Relaxed surfaces of Ba6Bi4O (P4/mnc)

Miller indices refer to the conventional cell with roughly a = 9.3 Å, c = 10.2 Å. A slab's termination, or an adsorbate's site, needn't be the most stable one. Unless it was free, the lattice is the bulk crystal's, which may come from another functional.

A (310) slab (72 Ba, 48 Bi and 12 O atoms), relaxed in RPBE with the first 44 atoms held:
132
Lattice="20.5264 0 0 0 30.014 0 0 0 23.4342" pbc="T T F"
Ba 5.132 27.582 10.904
Ba 15.395 27.582 10.904
Bi 2.564 12.14 11.03
Bi 7.699 12.14 11.03
Bi 12.828 12.14 11.03
Bi 17.962 12.14 11.03
Ba 5.132 2.194 11.15
Ba 15.395 2.194 11.15
Ba 0 2.747 11.433
Ba 10.263 2.747 11.433
Ba 0 27.307 11.461
Ba 10.263 27.307 11.461
Bi 2.568 17.329 11.59
Bi 7.695 17.329 11.59
Bi 12.832 17.329 11.59
Bi 17.958 17.329 11.59
O 0 6.017 11.717
Ba 2.415 6.017 11.717
Ba 7.849 6.017 11.717
O 10.263 6.017 11.717
Ba 12.678 6.017 11.717
Ba 18.112 6.017 11.717
Ba 2.717 21.024 11.717
O 5.132 21.024 11.717
Ba 7.546 21.024 11.717
Ba 12.981 21.024 11.717
O 15.395 21.024 11.717
Ba 17.809 21.024 11.717
Bi 2.568 24.718 11.845
Bi 7.695 24.718 11.845
Bi 12.832 24.718 11.845
Bi 17.958 24.718 11.845
Ba 0 9.286 12.001
Ba 10.263 9.286 12.001
Ba 0 14.741 11.973
Ba 10.263 14.741 11.973
Ba 5.132 9.839 12.284
Ba 15.395 9.839 12.284
Bi 2.564 29.907 12.404
Bi 7.699 29.907 12.404
Bi 12.828 29.907 12.404
Bi 17.962 29.907 12.404
Ba 5.132 14.466 12.53
Ba 15.395 14.466 12.53
Ba 5.132 6.014 8.059
Ba 15.395 6.014 8.059
Bi 2.494 20.91 8.159
Bi 7.769 20.91 8.159
Bi 12.758 20.91 8.159
Bi 18.032 20.91 8.159
O 0 14.163 8.527
O 10.263 14.163 8.527
Ba 0 6.102 8.585
Ba 10.263 6.102 8.585
Ba 5.132 10.965 8.552
Ba 15.395 10.965 8.552
Ba 0 11.455 8.617
Ba 10.263 11.455 8.617
Ba 2.888 0.024 8.685
Ba 7.375 0.024 8.685
Ba 13.152 0.024 8.685
Ba 17.638 0.024 8.685
Ba 2.275 14.839 8.723
Ba 7.989 14.839 8.723
Ba 12.538 14.839 8.723
Ba 18.252 14.839 8.723
Ba 0 23.498 8.655
Ba 10.263 23.498 8.655
Bi 2.609 3.649 8.921
Bi 7.655 3.649 8.921
Bi 12.872 3.649 8.921
Bi 17.918 3.649 8.921
Ba 0 18.748 8.983
Ba 10.263 18.748 8.983
Bi 2.469 26.128 9.032
Bi 7.794 26.128 9.032
Bi 12.732 26.128 9.032
Bi 18.057 26.128 9.032
Bi 2.59 8.666 9.097
Bi 7.673 8.666 9.097
Bi 12.853 8.666 9.097
Bi 17.936 8.666 9.097
Ba 5.132 23.419 9.106
Ba 15.395 23.419 9.106
O 5.132 29.895 9.36
O 15.395 29.895 9.36
Ba 5.132 19.071 9.545
Ba 15.395 19.071 9.545
Ba 5.132 22.976 13.889
Ba 15.395 22.976 13.889
O 5.132 12.152 14.074
O 15.395 12.152 14.074
Bi 2.59 3.367 14.337
Bi 7.673 3.367 14.337
Bi 12.853 3.367 14.337
Bi 17.936 3.367 14.337
Ba 5.132 18.628 14.328
Ba 15.395 18.628 14.328
Bi 2.469 15.919 14.403
Bi 7.794 15.919 14.403
Bi 12.732 15.919 14.403
Bi 18.057 15.919 14.403
Bi 2.609 8.384 14.513
Bi 7.655 8.384 14.513
Bi 12.872 8.384 14.513
Bi 17.918 8.384 14.513
Ba 0 23.299 14.451
Ba 10.263 23.299 14.451
Ba 2.888 12.009 14.749
Ba 7.375 12.009 14.749
Ba 13.152 12.009 14.749
Ba 17.638 12.009 14.749
Ba 2.275 27.208 14.711
Ba 7.989 27.208 14.711
Ba 12.538 27.208 14.711
Ba 18.252 27.208 14.711
Ba 0 0.578 14.818
Ba 10.263 0.578 14.818
Ba 0 5.931 14.849
Ba 10.263 5.931 14.849
Ba 0 18.55 14.78
Ba 10.263 18.55 14.78
Ba 5.132 1.069 14.882
Ba 15.395 1.069 14.882
O 0 27.884 14.908
O 10.263 27.884 14.908
Bi 2.494 21.137 15.275
Bi 7.769 21.137 15.275
Bi 12.758 21.137 15.275
Bi 18.032 21.137 15.275
Ba 5.132 6.019 15.376
Ba 15.395 6.019 15.376

A (310) slab (72 Ba, 48 Bi and 12 O atoms), relaxed in RPBE with the first 80 atoms held:
132
Lattice="20.5264 0 0 0 30.014 0 0 0 23.4342" pbc="T T F"
Ba 5.132 6.014 6.808
Ba 15.395 6.014 6.808
Bi 2.494 20.91 6.909
Bi 7.769 20.91 6.909
Bi 12.758 20.91 6.909
Bi 18.032 20.91 6.909
Ba 0 6.103 7.335
Ba 10.263 6.103 7.335
Ba 5.132 10.964 7.302
Ba 15.395 10.964 7.302
O 0 14.161 7.275
O 10.263 14.161 7.275
Ba 2.889 0.024 7.435
Ba 7.375 0.024 7.435
Ba 13.152 0.024 7.435
Ba 17.638 0.024 7.435
Ba 0 11.455 7.365
Ba 10.263 11.455 7.365
Ba 0 23.497 7.405
Ba 10.263 23.497 7.405
Ba 2.274 14.839 7.472
Ba 7.989 14.839 7.472
Ba 12.537 14.839 7.472
Ba 18.252 14.839 7.472
Bi 2.609 3.649 7.672
Bi 7.654 3.649 7.672
Bi 12.872 3.649 7.672
Bi 17.918 3.649 7.672
Ba 0 18.748 7.733
Ba 10.263 18.748 7.733
Bi 2.589 8.665 7.846
Bi 7.674 8.665 7.846
Bi 12.853 8.665 7.846
Bi 17.937 8.665 7.846
Bi 2.469 26.13 7.782
Bi 7.794 26.13 7.782
Bi 12.732 26.13 7.782
Bi 18.057 26.13 7.782
Ba 5.132 23.42 7.856
Ba 15.395 23.42 7.856
O 5.132 29.894 8.11
O 15.395 29.894 8.11
Ba 5.132 19.071 8.295
Ba 15.395 19.071 8.295
Ba 5.132 27.582 9.654
Ba 15.395 27.582 9.654
Bi 2.564 12.14 9.78
Bi 7.699 12.14 9.78
Bi 12.828 12.14 9.78
Bi 17.962 12.14 9.78
Ba 5.132 2.194 9.9
Ba 15.395 2.194 9.9
Ba 0 2.747 10.183
Ba 10.263 2.747 10.183
Ba 0 27.307 10.211
Ba 10.263 27.307 10.211
Bi 2.568 17.329 10.34
Bi 7.695 17.329 10.34
Bi 12.832 17.329 10.34
Bi 17.958 17.329 10.34
O 0 6.017 10.467
Ba 2.415 6.017 10.467
Ba 7.849 6.017 10.467
O 10.263 6.017 10.467
Ba 12.678 6.017 10.467
Ba 18.112 6.017 10.467
Ba 2.717 21.024 10.467
O 5.132 21.024 10.467
Ba 7.546 21.024 10.467
Ba 12.981 21.024 10.467
O 15.395 21.024 10.467
Ba 17.809 21.024 10.467
Bi 2.568 24.718 10.595
Bi 7.695 24.718 10.595
Bi 12.832 24.718 10.595
Bi 17.958 24.718 10.595
Ba 0 14.741 10.723
Ba 10.263 14.741 10.723
Ba 0 9.286 10.751
Ba 10.263 9.286 10.751
Ba 5.132 9.807 11.114
Ba 15.395 9.807 11.114
Ba 5.132 14.326 11.173
Ba 15.395 14.326 11.173
Bi 2.567 29.892 11.255
Bi 7.697 29.892 11.255
Bi 12.83 29.892 11.255
Bi 17.96 29.892 11.255
Ba 5.132 22.946 12.643
Ba 15.395 22.946 12.643
O 5.132 12.077 12.808
O 15.395 12.077 12.808
Bi 2.588 3.356 13.085
Bi 7.675 3.356 13.085
Bi 12.851 3.356 13.085
Bi 17.939 3.356 13.085
Bi 2.505 15.87 13.12
Bi 7.758 15.87 13.12
Bi 12.769 15.87 13.12
Bi 18.021 15.87 13.12
Ba 5.132 18.579 13.064
Ba 15.395 18.579 13.064
Ba 0 23.261 13.207
Ba 10.263 23.261 13.207
Bi 2.594 8.366 13.287
Bi 7.669 8.366 13.287
Bi 12.857 8.366 13.287
Bi 17.932 8.366 13.287
Ba 2.885 11.996 13.512
Ba 7.378 11.996 13.512
Ba 13.148 11.996 13.512
Ba 17.641 11.996 13.512
Ba 0 18.5 13.496
Ba 10.263 18.5 13.496
Ba 2.261 27.17 13.508
Ba 8.002 27.17 13.508
Ba 12.524 27.17 13.508
Ba 18.265 27.17 13.508
Ba 0 0.564 13.632
Ba 10.263 0.564 13.632
Ba 0 5.915 13.607
Ba 10.263 5.915 13.607
Ba 5.132 1.063 13.673
Ba 15.395 1.063 13.673
O 0 27.878 13.744
O 10.263 27.878 13.744
Bi 2.492 21.097 14.025
Bi 7.772 21.097 14.025
Bi 12.755 21.097 14.025
Bi 18.035 21.097 14.025
Ba 5.132 6.007 14.137
Ba 15.395 6.007 14.137

A (310) slab with C added as an adsorbate (72 Ba, 48 Bi, 1 C and 12 O atoms), relaxed in RPBE with the first 80 atoms held:
133
Lattice="20.5264 0 0 0 30.014 0 0 0 23.4342" pbc="T T F"
Ba 5.132 6.014 6.808
Ba 15.395 6.014 6.808
Bi 2.494 20.91 6.909
Bi 7.769 20.91 6.909
Bi 12.758 20.91 6.909
Bi 18.032 20.91 6.909
Ba 0 6.103 7.335
Ba 10.263 6.103 7.335
Ba 5.132 10.964 7.302
Ba 15.395 10.964 7.302
O 0 14.161 7.275
O 10.263 14.161 7.275
Ba 2.889 0.024 7.435
Ba 7.375 0.024 7.435
Ba 13.152 0.024 7.435
Ba 17.638 0.024 7.435
Ba 0 11.455 7.365
Ba 10.263 11.455 7.365
Ba 0 23.497 7.405
Ba 10.263 23.497 7.405
Ba 2.274 14.839 7.472
Ba 7.989 14.839 7.472
Ba 12.537 14.839 7.472
Ba 18.252 14.839 7.472
Bi 2.609 3.649 7.672
Bi 7.654 3.649 7.672
Bi 12.872 3.649 7.672
Bi 17.918 3.649 7.672
Ba 0 18.748 7.733
Ba 10.263 18.748 7.733
Bi 2.589 8.665 7.846
Bi 7.674 8.665 7.846
Bi 12.853 8.665 7.846
Bi 17.937 8.665 7.846
Bi 2.469 26.13 7.782
Bi 7.794 26.13 7.782
Bi 12.732 26.13 7.782
Bi 18.057 26.13 7.782
Ba 5.132 23.42 7.856
Ba 15.395 23.42 7.856
O 5.132 29.894 8.11
O 15.395 29.894 8.11
Ba 5.132 19.071 8.295
Ba 15.395 19.071 8.295
Ba 5.132 27.582 9.654
Ba 15.395 27.582 9.654
Bi 2.564 12.14 9.78
Bi 7.699 12.14 9.78
Bi 12.828 12.14 9.78
Bi 17.962 12.14 9.78
Ba 5.132 2.194 9.9
Ba 15.395 2.194 9.9
Ba 0 2.747 10.183
Ba 10.263 2.747 10.183
Ba 0 27.307 10.211
Ba 10.263 27.307 10.211
Bi 2.568 17.329 10.34
Bi 7.695 17.329 10.34
Bi 12.832 17.329 10.34
Bi 17.958 17.329 10.34
O 0 6.017 10.467
Ba 2.415 6.017 10.467
Ba 7.849 6.017 10.467
O 10.263 6.017 10.467
Ba 12.678 6.017 10.467
Ba 18.112 6.017 10.467
Ba 2.717 21.024 10.467
O 5.132 21.024 10.467
Ba 7.546 21.024 10.467
Ba 12.981 21.024 10.467
O 15.395 21.024 10.467
Ba 17.809 21.024 10.467
Bi 2.568 24.718 10.595
Bi 7.695 24.718 10.595
Bi 12.832 24.718 10.595
Bi 17.958 24.718 10.595
Ba 0 14.741 10.723
Ba 10.263 14.741 10.723
Ba 0 9.286 10.751
Ba 10.263 9.286 10.751
Bi 7.909 29.947 10.951
Ba 5.093 9.806 11.124
Ba 15.352 9.823 11.127
Ba 5.136 14.325 11.18
Ba 15.409 14.342 11.169
Bi 12.812 29.805 11.203
Bi 18.04 0.027 11.315
Bi 2.66 29.735 11.275
Ba 5.15 22.965 12.639
Ba 15.381 22.967 12.643
O 5.13 12.086 12.816
O 15.404 12.102 12.816
Bi 17.992 2.847 12.858
C 7.676 0.83 13.094
Bi 2.506 15.879 13.122
Bi 7.763 15.861 13.118
Bi 12.772 15.889 13.121
Bi 18.025 15.878 13.128
Ba 5.134 18.584 13.057
Ba 15.385 18.602 13.061
Bi 7.699 3.197 13.17
Bi 2.647 3.526 13.167
Ba 10.181 23.326 13.195
Ba 20.513 23.266 13.191
Bi 12.917 3.649 13.299
Bi 7.581 8.313 13.268
Bi 17.851 8.277 13.29
Bi 2.489 8.464 13.301
Bi 12.68 8.569 13.303
Ba 2.877 12.045 13.521
Ba 7.378 11.956 13.5
Ba 17.645 11.968 13.494
Ba 13.144 12.099 13.526
Ba 0.002 18.515 13.5
Ba 10.26 18.513 13.491
Ba 2.274 27.054 13.518
Ba 0.031 5.944 13.586
Ba 12.445 27.214 13.56
Ba 18.284 27.224 13.592
Ba 0.211 0.516 13.672
Ba 15.112 1.072 13.7
Ba 10.256 5.981 13.653
Ba 7.941 27.882 13.66
Ba 10.455 0.778 13.755
Ba 4.984 1.068 13.829
O 0.02 27.848 13.797
O 10.286 28.131 13.926
Bi 2.496 21.123 14.028
Bi 7.763 21.067 14.017
Bi 12.713 21.147 14.011
Bi 18.024 21.108 14.025
Ba 4.961 6.133 14.256
Ba 15.071 6.365 14.363

A (310) slab with C added as an adsorbate (72 Ba, 48 Bi, 1 C and 12 O atoms), relaxed in RPBE with the first 80 atoms held:
133
Lattice="20.5264 0 0 0 30.014 0 0 0 23.4342" pbc="T T F"
Ba 5.132 6.014 6.808
Ba 15.395 6.014 6.808
Bi 2.494 20.91 6.909
Bi 7.769 20.91 6.909
Bi 12.758 20.91 6.909
Bi 18.032 20.91 6.909
Ba 0 6.103 7.335
Ba 10.263 6.103 7.335
Ba 5.132 10.964 7.302
Ba 15.395 10.964 7.302
O 0 14.161 7.275
O 10.263 14.161 7.275
Ba 2.889 0.024 7.435
Ba 7.375 0.024 7.435
Ba 13.152 0.024 7.435
Ba 17.638 0.024 7.435
Ba 0 11.455 7.365
Ba 10.263 11.455 7.365
Ba 0 23.497 7.405
Ba 10.263 23.497 7.405
Ba 2.274 14.839 7.472
Ba 7.989 14.839 7.472
Ba 12.537 14.839 7.472
Ba 18.252 14.839 7.472
Bi 2.609 3.649 7.672
Bi 7.654 3.649 7.672
Bi 12.872 3.649 7.672
Bi 17.918 3.649 7.672
Ba 0 18.748 7.733
Ba 10.263 18.748 7.733
Bi 2.589 8.665 7.846
Bi 7.674 8.665 7.846
Bi 12.853 8.665 7.846
Bi 17.937 8.665 7.846
Bi 2.469 26.13 7.782
Bi 7.794 26.13 7.782
Bi 12.732 26.13 7.782
Bi 18.057 26.13 7.782
Ba 5.132 23.42 7.856
Ba 15.395 23.42 7.856
O 5.132 29.894 8.11
O 15.395 29.894 8.11
Ba 5.132 19.071 8.295
Ba 15.395 19.071 8.295
Ba 5.132 27.582 9.654
Ba 15.395 27.582 9.654
Bi 2.564 12.14 9.78
Bi 7.699 12.14 9.78
Bi 12.828 12.14 9.78
Bi 17.962 12.14 9.78
Ba 5.132 2.194 9.9
Ba 15.395 2.194 9.9
Ba 0 2.747 10.183
Ba 10.263 2.747 10.183
Ba 0 27.307 10.211
Ba 10.263 27.307 10.211
Bi 2.568 17.329 10.34
Bi 7.695 17.329 10.34
Bi 12.832 17.329 10.34
Bi 17.958 17.329 10.34
O 0 6.017 10.467
Ba 2.415 6.017 10.467
Ba 7.849 6.017 10.467
O 10.263 6.017 10.467
Ba 12.678 6.017 10.467
Ba 18.112 6.017 10.467
Ba 2.717 21.024 10.467
O 5.132 21.024 10.467
Ba 7.546 21.024 10.467
Ba 12.981 21.024 10.467
O 15.395 21.024 10.467
Ba 17.809 21.024 10.467
Bi 2.568 24.718 10.595
Bi 7.695 24.718 10.595
Bi 12.832 24.718 10.595
Bi 17.958 24.718 10.595
Ba 0 14.741 10.723
Ba 10.263 14.741 10.723
Ba 0 9.286 10.751
Ba 10.263 9.286 10.751
Ba 5.142 9.803 11.112
Ba 15.375 9.806 11.118
Ba 5.112 14.331 11.178
Ba 15.396 14.326 11.161
Bi 7.732 29.808 11.198
Bi 12.827 29.798 11.203
Bi 18.001 30.006 11.334
Bi 2.605 29.967 11.355
Ba 5.172 23.103 12.632
Ba 15.388 22.912 12.653
O 5.106 12.096 12.818
O 15.41 12.076 12.807
Bi 2.56 2.813 12.869
Bi 18.026 2.78 12.921
Ba 5.27 18.542 12.957
Ba 20.353 23.48 13.011
Bi 17.995 15.831 13.133
Bi 7.761 15.866 13.121
Bi 12.766 15.863 13.117
Ba 15.374 18.548 13.064
Bi 7.657 3.565 13.236
Bi 12.893 3.589 13.243
Bi 2.529 15.953 13.165
Ba 10.251 23.223 13.212
Bi 2.604 8.241 13.317
Bi 17.924 8.234 13.315
Bi 7.737 8.513 13.269
Bi 12.771 8.526 13.275
Ba 20.398 18.411 13.311
Ba 0.007 5.848 13.482
Ba 2.872 11.976 13.492
Ba 17.645 11.967 13.488
Ba 7.373 12.053 13.514
Ba 13.148 12.061 13.518
Ba 10.267 18.495 13.505
Ba 12.514 27.147 13.51
Ba 18.154 27.077 13.533
Ba 8.05 27.165 13.509
Ba 10.283 0.594 13.572
Ba 0.103 0.138 13.74
Ba 5.445 1.021 13.696
Ba 15.084 1.047 13.72
Ba 10.262 5.986 13.683
C 2.534 23.628 13.661
Ba 2.282 26.489 13.689
O 20.478 27.46 13.655
O 10.279 27.932 13.771
Bi 12.76 21.076 14.032
Bi 18.114 21.068 14.008
Bi 7.725 21.081 14.053
Ba 5.402 6.226 14.285
Ba 15.112 6.263 14.31
Bi 2.458 21.531 14.281

A (310) slab with C added as an adsorbate (72 Ba, 48 Bi, 1 C and 12 O atoms), relaxed in RPBE with the first 80 atoms held:
133
Lattice="20.5264 0 0 0 30.014 0 0 0 23.4342" pbc="T T F"
Ba 5.132 6.014 6.808
Ba 15.395 6.014 6.808
Bi 2.494 20.91 6.909
Bi 7.769 20.91 6.909
Bi 12.758 20.91 6.909
Bi 18.032 20.91 6.909
Ba 0 6.103 7.335
Ba 10.263 6.103 7.335
Ba 5.132 10.964 7.302
Ba 15.395 10.964 7.302
O 0 14.161 7.275
O 10.263 14.161 7.275
Ba 2.889 0.024 7.435
Ba 7.375 0.024 7.435
Ba 13.152 0.024 7.435
Ba 17.638 0.024 7.435
Ba 0 11.455 7.365
Ba 10.263 11.455 7.365
Ba 0 23.497 7.405
Ba 10.263 23.497 7.405
Ba 2.274 14.839 7.472
Ba 7.989 14.839 7.472
Ba 12.537 14.839 7.472
Ba 18.252 14.839 7.472
Bi 2.609 3.649 7.672
Bi 7.654 3.649 7.672
Bi 12.872 3.649 7.672
Bi 17.918 3.649 7.672
Ba 0 18.748 7.733
Ba 10.263 18.748 7.733
Bi 2.589 8.665 7.846
Bi 7.674 8.665 7.846
Bi 12.853 8.665 7.846
Bi 17.937 8.665 7.846
Bi 2.469 26.13 7.782
Bi 7.794 26.13 7.782
Bi 12.732 26.13 7.782
Bi 18.057 26.13 7.782
Ba 5.132 23.42 7.856
Ba 15.395 23.42 7.856
O 5.132 29.894 8.11
O 15.395 29.894 8.11
Ba 5.132 19.071 8.295
Ba 15.395 19.071 8.295
Ba 5.132 27.582 9.654
Ba 15.395 27.582 9.654
Bi 2.564 12.14 9.78
Bi 7.699 12.14 9.78
Bi 12.828 12.14 9.78
Bi 17.962 12.14 9.78
Ba 5.132 2.194 9.9
Ba 15.395 2.194 9.9
Ba 0 2.747 10.183
Ba 10.263 2.747 10.183
Ba 0 27.307 10.211
Ba 10.263 27.307 10.211
Bi 2.568 17.329 10.34
Bi 7.695 17.329 10.34
Bi 12.832 17.329 10.34
Bi 17.958 17.329 10.34
O 0 6.017 10.467
Ba 2.415 6.017 10.467
Ba 7.849 6.017 10.467
O 10.263 6.017 10.467
Ba 12.678 6.017 10.467
Ba 18.112 6.017 10.467
Ba 2.717 21.024 10.467
O 5.132 21.024 10.467
Ba 7.546 21.024 10.467
Ba 12.981 21.024 10.467
O 15.395 21.024 10.467
Ba 17.809 21.024 10.467
Bi 2.568 24.718 10.595
Bi 7.695 24.718 10.595
Bi 12.832 24.718 10.595
Bi 17.958 24.718 10.595
Ba 0 14.741 10.723
Ba 10.263 14.741 10.723
Ba 0 9.286 10.751
Ba 10.263 9.286 10.751
Ba 5.069 9.842 11.134
Ba 15.281 9.869 11.129
Ba 15.366 14.429 11.089
Ba 5.144 14.357 11.157
Bi 2.577 29.746 11.189
Bi 12.853 29.747 11.211
Bi 7.732 0.034 11.344
Bi 17.967 0.012 11.385
Ba 5.129 22.948 12.643
Ba 15.397 22.947 12.64
O 5.138 12.1 12.807
O 15.411 12.075 12.799
Bi 7.673 2.872 12.86
Bi 2.51 15.894 13.123
Bi 7.763 15.867 13.128
Bi 12.769 15.892 13.128
Bi 17.998 15.889 13.138
Ba 5.133 18.586 13.065
Ba 15.384 18.596 13.073
Bi 12.768 3.465 13.226
Bi 17.772 3.738 13.24
Ba 10.259 23.265 13.195
Ba 20.51 23.257 13.201
Bi 2.587 3.558 13.28
Bi 7.527 8.255 13.298
Bi 12.717 8.53 13.306
Bi 2.349 8.61 13.347
Bi 17.77 8.113 13.442
Ba 17.646 12.221 13.409
Ba 7.379 11.975 13.486
Ba 2.882 12.14 13.528
Ba 13.14 12.118 13.512
Ba 0 18.506 13.495
Ba 10.259 18.509 13.505
Ba 2.283 27.062 13.483
Ba 12.549 27.077 13.497
Ba 18.266 27.205 13.515
Ba 0.162 0.466 13.6
Ba 15.179 1.055 13.641
C 17.427 5.935 13.607
Ba 10.253 5.95 13.565
Ba 8.021 27.196 13.586
Ba 10.441 0.517 13.667
Ba 4.827 1.03 13.706
Ba 0.055 5.919 13.667
O 0.028 27.858 13.724
O 10.28 27.822 13.762
Bi 2.487 21.109 14.027
Bi 7.77 21.107 14.027
Bi 12.752 21.111 14.029
Bi 18.028 21.089 14.027
Ba 4.759 6.312 14.334
Ba 14.9 6.025 14.531

A (310) slab (72 Ba, 48 Bi and 12 O atoms), relaxed in RPBE with the first 80 atoms held:
132
Lattice="20.5264 0 0 0 30.014 0 0 0 23.4342" pbc="T T F"
Ba 5.132 6.014 6.808
Ba 15.395 6.014 6.808
Bi 2.494 20.91 6.909
Bi 7.769 20.91 6.909
Bi 12.758 20.91 6.909
Bi 18.032 20.91 6.909
Ba 0 6.103 7.335
Ba 10.263 6.103 7.335
Ba 5.132 10.964 7.302
Ba 15.395 10.964 7.302
O 0 14.161 7.275
O 10.263 14.161 7.275
Ba 2.889 0.024 7.435
Ba 7.375 0.024 7.435
Ba 13.152 0.024 7.435
Ba 17.638 0.024 7.435
Ba 0 11.455 7.365
Ba 10.263 11.455 7.365
Ba 0 23.497 7.405
Ba 10.263 23.497 7.405
Ba 2.274 14.839 7.472
Ba 7.989 14.839 7.472
Ba 12.537 14.839 7.472
Ba 18.252 14.839 7.472
Bi 2.609 3.649 7.672
Bi 7.654 3.649 7.672
Bi 12.872 3.649 7.672
Bi 17.918 3.649 7.672
Ba 0 18.748 7.733
Ba 10.263 18.748 7.733
Bi 2.589 8.665 7.846
Bi 7.674 8.665 7.846
Bi 12.853 8.665 7.846
Bi 17.937 8.665 7.846
Bi 2.469 26.13 7.782
Bi 7.794 26.13 7.782
Bi 12.732 26.13 7.782
Bi 18.057 26.13 7.782
Ba 5.132 23.42 7.856
Ba 15.395 23.42 7.856
O 5.132 29.894 8.11
O 15.395 29.894 8.11
Ba 5.132 19.071 8.295
Ba 15.395 19.071 8.295
Ba 5.132 27.582 9.654
Ba 15.395 27.582 9.654
Bi 2.564 12.14 9.78
Bi 7.699 12.14 9.78
Bi 12.828 12.14 9.78
Bi 17.962 12.14 9.78
Ba 5.132 2.194 9.9
Ba 15.395 2.194 9.9
Ba 0 2.747 10.183
Ba 10.263 2.747 10.183
Ba 0 27.307 10.211
Ba 10.263 27.307 10.211
Bi 2.568 17.329 10.34
Bi 7.695 17.329 10.34
Bi 12.832 17.329 10.34
Bi 17.958 17.329 10.34
O 0 6.017 10.467
Ba 2.415 6.017 10.467
Ba 7.849 6.017 10.467
O 10.263 6.017 10.467
Ba 12.678 6.017 10.467
Ba 18.112 6.017 10.467
Ba 2.717 21.024 10.467
O 5.132 21.024 10.467
Ba 7.546 21.024 10.467
Ba 12.981 21.024 10.467
O 15.395 21.024 10.467
Ba 17.809 21.024 10.467
Bi 2.568 24.718 10.595
Bi 7.695 24.718 10.595
Bi 12.832 24.718 10.595
Bi 17.958 24.718 10.595
Ba 0 14.741 10.723
Ba 10.263 14.741 10.723
Ba 0 9.286 10.751
Ba 10.263 9.286 10.751
Ba 5.147 9.812 11.12
Ba 15.379 9.808 11.119
Ba 5.118 14.337 11.167
Ba 15.409 14.337 11.169
Bi 7.713 29.8 11.203
Bi 12.817 29.8 11.203
Bi 2.557 0.003 11.369
Bi 17.977 0.009 11.354
Ba 15.377 22.944 12.648
Ba 5.152 22.95 12.645
O 5.111 12.086 12.812
O 15.414 12.084 12.813
Bi 2.567 2.863 12.891
Bi 17.96 2.871 12.888
Bi 2.501 15.876 13.132
Bi 7.747 15.875 13.117
Bi 12.772 15.87 13.117
Bi 18.031 15.877 13.131
Ba 5.132 18.587 13.06
Ba 15.392 18.578 13.06
Bi 7.656 3.575 13.232
Bi 12.873 3.578 13.246
Ba 10.266 23.247 13.196
Ba 20.515 23.271 13.207
Bi 2.603 8.247 13.313
Bi 17.919 8.242 13.317
Bi 7.745 8.52 13.275
Bi 12.783 8.515 13.269
Ba -0.002 5.874 13.49
Ba 2.874 11.98 13.489
Ba 17.652 11.98 13.488
Ba 7.374 12.064 13.517
Ba 13.152 12.056 13.518
Ba 0.004 18.518 13.5
Ba 10.262 18.494 13.498
Ba 8.025 27.153 13.512
Ba 12.504 27.151 13.511
Ba 10.265 0.584 13.571
Ba 2.283 27.077 13.561
Ba 18.232 27.092 13.554
Ba 5.455 1.042 13.721
Ba 15.074 1.04 13.714
Ba 10.261 5.991 13.685
Ba 20.523 0.392 13.801
O 20.524 27.735 13.768
O 10.264 27.92 13.77
Bi 2.492 21.146 14.031
Bi 7.775 21.084 14.024
Bi 12.754 21.081 14.027
Bi 18.027 21.117 14.029
Ba 5.4 6.232 14.28
Ba 15.119 6.241 14.303
